Relaxed structures: amorphous Al74Y18Hf8 oxide

A learned potential made each cell by melting and quenching, and DFT then relaxed it at 0 K.

A cell of the glass, with its volume free (Al29Hf3O60Y7), relaxed in r2SCAN+rVV10:
99
Lattice="10.3511 0 0 0 10.3511 0 0 0 10.3511" pbc="T T T"
Al 7.996 6.985 0.032
Al 7.684 0.125 0.216
Y 4.064 1.222 0.154
Y 5.086 5.149 0.163
Al 9.093 4.153 0.478
O 9.52 0.514 0.634
O 1.769 6.725 0.606
O 6.267 7.11 0.631
O 3.459 9.25 0.754
O 4.943 3.071 1.12
Al 1.993 4.682 1.072
O 0.247 4.894 1.191
Al 2.014 8.379 1.255
O 6.932 1.345 1.511
Al 6.748 3.108 1.497
O 0.305 8.453 1.609
O 8.643 6.779 1.657
Al 0.042 6.598 1.801
O 7.973 9.32 1.814
O 2.22 3.112 2.028
O 8.497 3.392 2.023
O 3.409 5.295 2.09
O 6.274 4.807 2.178
Al 9.755 9.941 2.206
Al 3.902 3.594 2.43
O 3.936 1.009 2.464
Al 3.995 9.589 2.553
Hf 6.942 7.503 2.682
O 5.659 9.157 2.66
Al 6.917 0.141 2.804
O 0.975 0.468 2.831
O 2.625 8.42 2.954
Al 1.485 2.089 3.209
O 8.639 0.775 3.434
Al 8.78 2.574 3.529
O 0.585 6.127 3.462
O 5.274 6.814 3.816
O 0.102 3.011 3.861
O 4.663 3.367 3.965
O 7.85 6.165 4.073
Y 3.044 6.498 4.148
O 6.094 0.893 4.221
Hf 6.306 4.877 4.174
O 10.046 9.172 4.189
Al 4.318 1.404 4.25
Al 0.633 4.603 4.426
O 7.487 8.792 4.44
Hf 1.7 9.72 4.489
O 3.819 9.896 4.512
O 2.51 1.813 4.618
O 7.445 3.163 4.594
O 2.326 4.486 4.826
Al 8.703 10.002 4.965
Y 9.524 7.088 5.182
O 1.491 7.792 5.355
Y 5.524 8.845 5.483
Al 6.845 1.748 5.613
O 10.079 5.047 5.808
O 8.574 1.171 5.942
Al 3.138 3.222 5.864
O 4.603 2.091 6.025
O 5.781 5.465 6.049
O 3.772 7.428 6.387
O 1.871 10.05 6.475
O 8.819 9.152 6.741
O 6.298 0.428 6.764
Al 2.246 8.318 6.868
O 3.633 4.542 7.122
O 8.299 6.43 7.142
Al 6.985 5.211 7.282
O 2.179 2.537 7.359
Al 4.54 6.065 7.384
Al 8.875 0.447 7.55
Al 4.905 1.165 7.516
O 7.617 3.565 7.459
O 6.103 8.123 7.474
Al 7.83 8.053 7.728
Y 9.726 4.578 7.901
Al 1.949 0.79 7.971
O 3.709 0.119 8.248
O 0.113 0.757 8.16
Al 2.537 3.974 8.366
O 1.325 5.271 8.402
O 1.518 8.109 8.398
O 5.908 5.596 8.555
O 5.302 2.309 8.775
O 7.947 1.082 8.934
Al 7.027 2.621 8.858
O 3.765 6.656 9.022
Al 2.009 6.678 9.186
O 8.067 8.449 9.412
Y 5.105 8.497 9.46
O 9.927 3.093 9.644
O 8.81 5.596 9.685
O 1.904 1.251 9.793
Al 0.135 1.43 9.83
O 2.985 4.158 10.033
O 5.929 10.236 10.147
O 7.251 3.657 10.243

A cell of the glass, with its volume free (Al29Hf3O60Y7), relaxed in r2SCAN+rVV10:
99
Lattice="10.3885 0 0 0 10.3885 0 0 0 10.3885" pbc="T T T"
O 1.85 3.112 0.011
O 4.592 4.962 0.028
O 3.923 7.312 0.085
Al 8.55 7.852 0.127
O 6.934 7.217 0.359
O 5.834 0.068 0.467
Al 9.151 0.577 0.717
Al 6.308 5.53 0.738
O 9.184 9.229 1.03
O 0.068 1.774 1.125
O 3.165 9.619 1.223
O 5.012 2.741 1.266
Al 3.445 5.873 1.299
Y 1.122 8.22 1.261
Y 5.18 8.457 1.25
O 7.855 1.586 1.44
Al 6.123 1.395 1.533
O 0.241 4.52 1.523
Al 1.379 2.916 1.813
Y 8.698 3.588 1.891
O 5.109 6.149 2.13
O 2.795 4.319 2.225
O 7.404 5.261 2.183
O 2.733 1.807 2.42
O 10.159 7.019 2.54
O 2.608 6.916 2.628
Al 3.977 3.062 2.714
Al 2.961 0.07 2.813
O 1.41 9.628 3.016
O 5.805 1.218 3.273
O 0.425 3.041 3.421
O 4.363 9.095 3.361
Y 1.073 5.398 3.52
Hf 6.174 5.377 3.742
Al 9.045 7.224 3.863
Al 3.425 7.696 4.018
O 7.608 3.64 4.061
O 4.801 3.856 4.066
O 7.292 7.107 4.156
Al 6.963 2.045 4.344
O 8.628 1.27 4.367
O 9.524 8.843 4.448
O 3.462 0.638 4.55
Al 0.845 9.259 4.597
O 6.759 9.572 4.612
Al 5.136 0.036 4.681
Al 10.259 1.981 4.673
O 4.745 6.751 4.787
O 9.744 5.957 4.872
Al 8.382 10.029 5.011
O 1.98 7.959 5.099
Al 6.067 8.017 5.23
O 0.793 0.574 5.309
O 2.101 5.326 5.688
O 6.093 1.552 5.79
Al 2.486 1.055 5.929
Y 8.597 4.499 5.909
O 6.46 5.183 5.935
O 10.24 3.127 5.988
O 4.744 9.101 5.968
O 2.784 2.761 6.152
Y 4.184 4.649 6.198
Al 1.506 6.824 6.598
O 8.672 10.161 6.704
O 6.891 7.854 6.832
O 0.205 7.977 7.1
O 2.448 10.144 7.1
Hf 1.349 3.725 7.231
Al 3.63 8.858 7.31
Al 6.61 6.22 7.391
Al 6.61 1.813 7.461
O 7.816 3.06 7.587
O 0.509 5.594 7.699
O 2.902 7.258 7.665
Al 7.583 9.245 7.704
Y 0.247 10.137 7.905
O 8.239 5.702 7.964
O 5.085 5.937 8.036
O 1.098 1.942 8.125
O 6.585 0.186 8.205
Al 9.7 6.914 8.229
O 3.081 4.396 8.275
O 5.308 2.287 8.576
O 8.621 8.375 8.802
Al 8.256 4.102 8.915
O 4.276 9.367 8.875
Al 3.597 6.175 9.074
Al 5.163 0.508 9.246
O 9.455 0.943 9.411
O 9.943 3.841 9.413
Al 0.361 2.208 9.723
O 1.278 9.37 9.706
O 3.52 1.147 9.781
Hf 3.83 3.145 9.804
Al 2.893 9.926 9.92
O 9.871 6.656 10.059
O 7.347 4.273 10.336
Al 0.514 5.154 10.295
O 2.076 5.911 10.355

A cell of the glass, with its volume free (Al29Hf3O60Y7), relaxed in r2SCAN+rVV10:
99
Lattice="10.4707 0 0 0 10.4707 0 0 0 10.4707" pbc="T T T"
O 0.657 4.958 0.14
O 6.865 1.78 0.394
Al 8.478 2.328 0.36
O 3.259 5.275 0.409
Al 9.439 5.512 0.362
Al 5.065 5.681 0.535
Al 0.313 8.309 0.453
O 5.772 9.827 0.617
Y 3.843 8.756 0.744
O 6.72 6.305 0.838
Y 7.52 8.35 0.81
O 9.767 1.33 1.005
O 8.831 3.926 1.03
Y 0.817 2.914 1.096
O 1.754 7.533 1.063
O 2.633 0.211 1.314
Al 4.476 2.848 1.271
O 5.445 4.268 1.606
Al 6.425 0.676 1.652
Al 2.495 6.095 1.765
O 9.779 8.758 1.843
O 2.877 2.951 1.929
O 9.047 6.2 2.011
O 4.155 6.834 1.951
O 4.965 1.403 2.252
Hf 7.331 4.714 2.364
O 7.656 10.386 2.598
Al 3.568 0.486 2.838
O 6.406 8.118 2.844
O 1.683 5.093 2.942
O 7.299 2.793 2.972
Y 9.84 0.451 3.07
Al 9.506 7.497 3.09
O 0.769 2.208 3.19
O 3.938 9.247 3.162
Al 4.784 7.686 3.358
Al 2.28 3.075 3.576
Al 7.145 9.248 3.968
O 7.338 5.62 4.098
O 3.199 1.492 4.292
O 0.159 7.007 4.33
O 8.763 8.633 4.278
Al 7.056 1.804 4.398
Al 0.917 5.439 4.477
O 4.715 6.424 4.61
O 0.625 9.901 4.617
O 6.259 0.178 4.723
O 8.769 1.509 4.808
O 3.212 4.005 4.753
O 0.098 4.063 5.047
Al 6.423 6.467 5.288
O 5.901 2.711 5.39
O 6.43 8.252 5.468
Al 9.703 2.712 5.691
Al 4.108 2.792 5.689
Al 3.706 5.531 5.827
Hf 10.24 8.524 5.804
Y 2.096 0.319 5.902
O 1.938 5.948 5.9
Al 5.509 9.674 6.007
O 3.827 9.466 6.36
O 8.348 3.461 6.691
Al 6.51 3.769 6.75
O 0.37 1.768 6.848
O 4.546 4.226 6.789
O 6.633 5.629 6.841
O 3.057 2.036 6.949
O 4.238 6.821 7.091
O 9.864 6.787 7.107
O 1.334 9.005 7.084
O 8.994 9.469 7.083
Al 0.869 5.824 7.285
O 6.169 10.101 7.545
O 0.389 4.2 7.835
Al 1.646 2.766 7.884
Hf 3.124 8.279 7.939
Al 7.559 9.232 8.048
O 6.004 2.742 8.12
Al 9.155 3.796 8.208
Al 5.609 6.514 8.25
Al 8.788 6.76 8.503
O 7.2 7.55 8.48
Al 4.508 3.661 8.644
O 2.722 4.029 8.592
O 1.808 6.66 8.556
Y 9.928 0.428 8.696
Y 5.622 0.895 9.247
O 9.022 2.375 9.162
O 8.66 5.161 9.161
O 3.409 9.973 9.221
O 5.319 5.117 9.295
O 1.368 1.769 9.415
O 4.554 7.607 9.442
Al 2.087 5.281 9.622
O 8.096 9.926 9.555
O 0.804 9.653 9.937
O 4.27 2.452 10.04
Al 2.141 0.355 10.102
O 9.542 7.297 10.067

A cell of the glass, with its volume free (Al29Hf3O60Y7), relaxed in r2SCAN+rVV10:
99
Lattice="10.4131 0 0 0 10.4131 0 0 0 10.4131" pbc="T T T"
O 7.796 6.151 0.017
O 7.882 0.745 0.263
O 3.33 7.124 0.313
Al 1.956 0.54 0.374
O 4.867 1.018 0.37
O 10.276 6.18 0.49
Al 4.983 7.724 0.539
Al 1.114 3.118 0.62
Al 8.847 4.853 0.642
O 5.153 3.676 0.706
Y 9.457 9.704 1.233
O 2.069 4.456 1.253
O 5.598 6.234 1.348
O 10.103 3.898 1.498
O 0.895 1.554 1.572
Y 6.675 2.283 1.616
Al 4.367 0.092 1.82
O 2.659 10.048 1.831
Al 0.754 5.508 1.913
O 5.222 8.901 1.959
O 7.899 4.562 2.131
Y 3.756 5.171 2.401
Al 6.712 5.68 2.607
O 10.162 8.14 2.625
O 7.692 9.919 2.751
O 4.778 1.39 2.917
O 1.949 6.411 2.936
O 8.37 2.09 2.951
O 7.491 7.178 3.108
Al 6.52 8.726 3.223
Al 9.126 3.749 3.297
Al 0.786 1.592 3.353
O 5.689 4.537 3.419
O 10.012 5.537 3.43
Y 1.79 8.57 3.381
O 10.24 0.14 3.574
Al 9.211 7.092 3.63
Al 8.55 0.599 3.837
O 0.27 3.113 4.002
O 3.127 3.642 3.997
Al 3.703 2.004 4.199
O 2.046 1.258 4.597
O 4.103 6.212 4.574
O 8.167 3.983 4.773
Y 1.407 4.811 4.911
O 6.205 8.726 4.916
O 3.25 8.776 5.01
Al 5.349 5.034 5.06
O 8.972 7.47 5.396
O 8.086 0.512 5.498
O 4.414 1.113 5.528
O 1.306 7.118 5.641
O 6.714 5.953 5.7
Al 3.195 7.1 5.805
Al 7.182 7.62 5.803
Al 3.773 10.003 6.142
O 5.169 3.658 6.168
Al 1.533 1.441 6.362
Y 6.261 1.55 6.643
Hf 8.264 4.607 6.559
Al 10.321 7.61 6.615
O 10.327 4.53 6.699
O 3.022 5.419 6.749
Al 9.179 0.174 6.82
O 2.27 10.412 7.047
O 10.33 1.49 7.053
O 2.213 2.971 7.075
Al 3.807 3.859 7.236
O 10.293 9.266 7.19
O 3.96 7.687 7.342
O 7.787 2.917 7.422
O 5.028 9.976 7.446
O 7.125 8.031 7.548
Al 0.939 3.912 7.99
O 7.873 0.304 8.065
O 9.593 6.757 8.07
Al 5.459 8.316 8.064
O 7.244 5.448 8.183
O 4.779 1.959 8.467
Al 1.417 9.597 8.471
O 1.547 7.81 8.686
Hf 3.235 6.434 8.834
O 4.19 4.436 8.917
O 1.537 5.298 8.908
Al 8.002 7.058 8.878
Al 4.527 0.266 9.116
Y 8.866 2.076 9.104
Al 0.43 6.602 9.318
O 5.363 6.914 9.29
O 0.238 3.192 9.426
Al 7.404 9.883 9.545
O 2.929 10.062 9.494
O 5.705 9.276 9.669
Hf 6.194 5.016 9.847
O 8.424 8.55 9.937
O 0.482 10.299 9.915
Al 4.174 2.732 9.991
O 7.734 3.577 10.244
O 2.532 2.211 10.282

A cell of the glass, with its volume free (Al29Hf4O62Y7), relaxed in r2SCAN+rVV10:
102
Lattice="10.7051 0 0 0 10.7051 0 0 0 10.7051" pbc="T T T"
O 2.572 6.724 0.047
O 3.607 1.069 0.089
Al 1.866 1.449 0.209
O 10.111 2.572 0.237
O 7.436 1.891 0.374
O 9.668 7.209 0.625
Al 7.494 3.554 0.756
O 5.894 4.196 0.816
O 0.308 5.016 0.942
Al 9.257 5.515 1.137
Al 3.99 6.983 1.145
Hf 0.907 7.274 1.281
O 7.572 8.976 1.337
O 5.28 10.324 1.594
O 1.133 1.491 1.789
O 3.72 3.093 1.871
Al 10.094 2.511 2.028
O 8.686 3.834 2.048
O 2.971 8.134 2.058
Al 8.89 8.045 2.195
Al 5.011 4.259 2.299
O 4.025 5.661 2.295
Y 1.993 4.343 2.488
O 10.585 8.639 2.463
O 8.661 6.322 2.651
Al 6.513 9.52 2.702
O 9.304 1.115 2.753
Y 4.362 1.245 2.94
O 1.242 6.297 3.08
Y 0.806 10.492 3.071
O 0.142 3.437 3.354
O 5.664 3.311 3.547
O 5.409 8.395 3.525
O 2.983 10.351 3.457
Al 3.669 8.736 3.565
O 8.072 8.836 3.74
O 6.496 0.392 3.849
Al 8.093 1.221 3.984
Y 8.949 4.798 4.198
O 2.502 3.38 4.575
O 0.942 1.004 4.84
Al 0.88 2.725 4.814
O 7.819 2.756 4.914
O 6.927 5.431 5.016
Al 6.303 3.801 5.071
Y 1.147 7.076 5.083
O 4.43 1.459 5.199
O 3.209 8.028 5.178
O 0.061 9.181 5.205
Al 8.975 9.301 5.199
O 8.756 0.349 5.373
Y 6.324 7.546 5.443
Al 5.797 0.484 5.622
O 10.021 6.045 5.565
Al 3.513 2.765 5.919
O 10.328 3.303 5.883
O 5.323 9.614 6.078
Al 0.774 10.53 6.158
O 4.981 3.84 6.283
O 8.161 8.328 6.405
O 1.67 5.49 6.594
Hf 8.866 2.007 6.802
O 6.735 1.228 6.896
Hf 3.709 8.862 7.03
O 2.222 10.123 6.979
O 10.574 0.892 7.211
O 2.451 2.403 7.243
Hf 10.495 4.917 7.231
O 8.341 3.92 7.417
O 5.242 7.454 7.467
Al 5.264 4.309 7.95
Al 8.845 7.958 7.994
Al 1.072 1.828 8.117
O 2.541 7.493 8.13
Al 2.368 5.74 8.222
O 9.159 6.245 8.161
O 10.212 8.968 8.209
O 10.681 3.167 8.496
O 6.382 5.494 8.639
Al 6.621 1.342 8.672
O 8.377 1.522 8.7
O 3.764 4.792 8.701
Al 8.042 5.034 8.725
O 5.627 2.786 8.83
O 0.854 5.367 9.025
Al 5.921 7.196 9.082
O 7.487 8.164 9.187
O 3.847 9.371 9.419
O 1.022 0.696 9.547
Al 0.046 9.862 9.567
Al 2.575 8.209 9.732
O 6.28 10.6 9.706
Al 0.429 3.97 10.098
Al 8.938 1.423 10.34
O 1.965 3.155 10.444
Y 4.139 3.258 10.367
O 8.401 4.733 10.418
Al 7.617 9.495 10.365
O 9.216 10.366 10.386
O 1.162 8.894 10.543
Al 4.705 10.386 10.607
O 5.224 7.324 10.674

A cell of the glass, with its volume free (Al29Hf3O60Y7), relaxed in r2SCAN+rVV10:
99
Lattice="10.4297 0 0 0 10.4297 0 0 0 10.4297" pbc="T T T"
O 9.783 0.856 0.137
O 7.505 9.513 0.098
Al 8.056 0.722 0.353
O 4.511 0.438 0.503
O 3.155 2.722 0.67
O 1.865 10.037 0.691
Al 8.425 8.088 0.837
O 5.914 4.723 1.015
O 6.809 7.195 1.015
Al 2.85 1.07 1.298
O 10.254 8.604 1.251
Al 0.193 0.055 1.545
Al 0.24 5.57 1.494
Al 1.623 8.216 1.5
O 0.981 3.966 1.75
O 7.642 0.848 2.105
Hf 5.572 0.269 2.203
O 1.204 1.443 2.213
O 9.173 6.076 2.191
O 1.453 6.6 2.251
O 4.869 8.689 2.445
O 5.768 2.349 2.559
O 9.069 3.136 2.59
Al 6.394 7.774 2.573
Al 5.793 4.812 2.742
O 7.957 8.607 2.716
O 3.727 0.945 2.92
O 2.069 8.971 3.072
Al 7.531 2.448 3.153
Al 0.373 2.873 3.166
O 9.953 10.241 3.195
O 4.279 4.322 3.4
Al 8.875 4.817 3.396
O 6.12 6.384 3.536
Al 4.219 2.567 3.743
Al 3.665 8.521 3.734
Al 8.177 10.257 3.718
O 7.174 4.192 3.757
Y 10.033 8.009 3.849
Y 2.322 5.304 3.928
O 6.285 10.085 4.039
O 0.1 4.517 4.067
O 2.473 2.862 4.268
Y 1.707 0.481 4.433
O 7.968 1.485 4.589
O 3.464 7.024 4.562
O 0.138 2.019 4.805
O 8.717 6.012 4.847
Al 6.963 5.98 5.05
O 5.051 1.857 5.214
O 0.857 6.746 5.211
O 8.662 9.346 5.212
O 3.781 9.608 5.166
Al 5.294 0.111 5.422
O 0.841 9.349 5.739
Al 9.15 1.917 5.833
Al 10.312 5.364 5.772
O 6.506 7.546 5.896
Al 2.228 3.027 6.041
Y 2.392 7.888 6.336
O 1.213 4.367 6.383
O 6.117 5.172 6.353
Al 7.51 8.859 6.417
O 2.27 1.347 6.541
O 8.32 3.177 6.747
O 3.734 3.683 6.712
Y 5.936 3.039 6.928
O 6.281 10.086 6.867
Al 10.11 9.654 6.998
Al 5.565 6.691 7.145
O 9.581 0.898 7.242
O 9.473 5.556 7.406
O 3.818 6.539 7.401
O 8.871 8.456 7.506
Al 3.771 4.871 7.94
Al 3.071 1.049 8.055
O 0.949 7.302 8.139
Al 9.017 3.998 8.171
O 4.704 1.639 8.347
Al 9.575 7.053 8.338
O 3.325 9.715 8.412
O 6.109 7.38 8.643
O 0.562 9.86 8.588
O 5.267 4.536 8.806
Al 0.07 1.194 8.852
O 10.251 3.004 8.977
Y 5.696 10.035 9.094
O 1.83 1.634 9.212
O 2.586 4.844 9.207
O 7.822 4.362 9.335
Al 1.701 6.365 9.396
Al 1.973 9.282 9.457
O 6.888 1.511 9.805
O 8.694 7.004 9.838
Hf 6.763 5.89 9.917
Hf 1.456 3.481 10.228
O 0.461 5.455 10.21
O 2.311 7.728 10.329
Y 5.261 2.88 10.359
